Relaxed structures: C2/m Al2O3(100) on Pnma LaYO3(100)

3 cells of Al2O3(100) on 1 of LaYO3(100), with [001] along [001]; the film is strained by +4.6% and −2.5% in the plane and −1.7% along its normal. The learned potential PET-MAD placed the film on the substrate, for up to three pairs of terminations. DFT then relaxed up to 6 Å on each side of the interface, with the rest of the substrate held and the rest of the film rigid, and the same atoms of each slab alone.

The strained slab of C2/m Al2O3(100) alone (48 Al and 72 O atoms), relaxed in r2SCAN+rVV10:
120
Lattice="5.8676 0 0 0 8.4871 0 0 0 34.56" pbc="T T F"
O 0.588 0.704 6.96
O 3.115 0.704 6.976
O 0.588 3.533 6.96
O 3.115 3.533 6.976
O 0.588 6.362 6.96
O 3.115 6.362 6.976
Al 1.849 2.118 7.224
Al 1.849 4.947 7.224
Al 1.849 7.776 7.224
Al 4.79 0.704 7.712
Al 4.79 3.533 7.712
Al 4.79 6.362 7.712
O 4.8 2.118 8.749
O 4.8 4.947 8.749
O 4.8 7.776 8.749
O 1.829 2.119 9.037
O 1.829 4.948 9.037
O 1.829 7.777 9.037
Al 1.865 0.704 10.04
Al 1.865 3.533 10.04
Al 1.866 6.362 10.04
Al 4.719 2.119 10.615
Al 4.719 4.948 10.615
Al 4.719 7.777 10.615
O 3.493 0.704 10.744
O 3.493 3.533 10.744
O 3.493 6.362 10.744
O 0.22 0.703 10.802
O 0.22 3.532 10.802
O 0.22 6.361 10.802
O 1.638 2.113 12.633
O 4.881 2.121 12.554
O 1.638 4.942 12.633
O 4.881 4.95 12.554
O 1.638 7.771 12.633
O 4.881 7.779 12.554
Al 0.398 0.699 12.72
Al 0.398 3.528 12.72
Al 0.398 6.357 12.72
Al 3.258 2.11 13.381
Al 3.258 4.939 13.381
Al 3.258 7.768 13.381
O 3.312 0.696 14.394
O 3.312 3.525 14.394
O 3.312 6.354 14.394
O 0.3 0.707 14.565
O 0.3 3.536 14.565
O 0.3 6.365 14.565
Al 0.351 2.122 15.578
Al 0.351 4.951 15.578
Al 0.351 7.78 15.578
Al 3.212 0.702 16.239
Al 3.212 3.531 16.239
Al 3.212 6.36 16.239
O 1.973 2.117 16.324
O 1.973 4.946 16.324
O 1.973 7.775 16.324
O 4.597 2.113 16.405
O 4.597 4.942 16.405
O 4.597 7.771 16.405
O 0.147 0.698 18.236
O 3.39 0.707 18.157
O 0.147 3.527 18.236
O 3.39 3.535 18.157
O 0.147 6.356 18.236
O 3.39 6.364 18.157
Al 4.775 2.114 18.323
Al 4.775 4.943 18.323
Al 4.775 7.772 18.323
Al 1.768 0.695 18.984
Al 1.768 3.524 18.984
Al 1.768 6.353 18.984
O 1.821 2.11 19.997
O 1.821 4.939 19.997
O 1.821 7.768 19.997
O 4.677 2.121 20.168
O 4.677 4.95 20.168
O 4.677 7.779 20.168
Al 4.728 0.707 21.181
Al 4.728 3.536 21.181
Al 4.728 6.365 21.181
Al 1.721 2.116 21.842
Al 1.721 4.946 21.842
Al 1.721 7.774 21.842
O 0.482 0.703 21.927
O 0.482 3.532 21.927
O 0.482 6.361 21.927
O 3.107 0.698 22.008
O 3.107 3.527 22.008
O 3.107 6.356 22.008
O 1.895 2.114 23.753
O 4.496 2.112 23.809
O 1.895 4.943 23.753
O 4.496 4.941 23.809
O 1.895 7.772 23.753
O 4.496 7.77 23.809
Al 3.268 0.698 23.945
Al 3.268 3.527 23.945
Al 3.268 6.356 23.945
Al 0.253 2.113 24.523
Al 0.253 4.942 24.523
Al 0.253 7.771 24.523
O 0.288 0.699 25.524
O 0.288 3.528 25.524
O 0.288 6.357 25.524
O 3.189 0.697 25.813
O 3.189 3.526 25.813
O 3.189 6.355 25.813
Al 3.2 2.112 26.851
Al 3.2 4.941 26.851
Al 3.2 7.77 26.851
Al 0.273 0.699 27.338
Al 0.273 3.527 27.338
Al 0.273 6.356 27.338
O 1.532 2.112 27.605
O 4.875 2.112 27.593
O 1.532 4.941 27.605
O 4.875 4.941 27.593
O 1.532 7.771 27.605
O 4.875 7.77 27.593
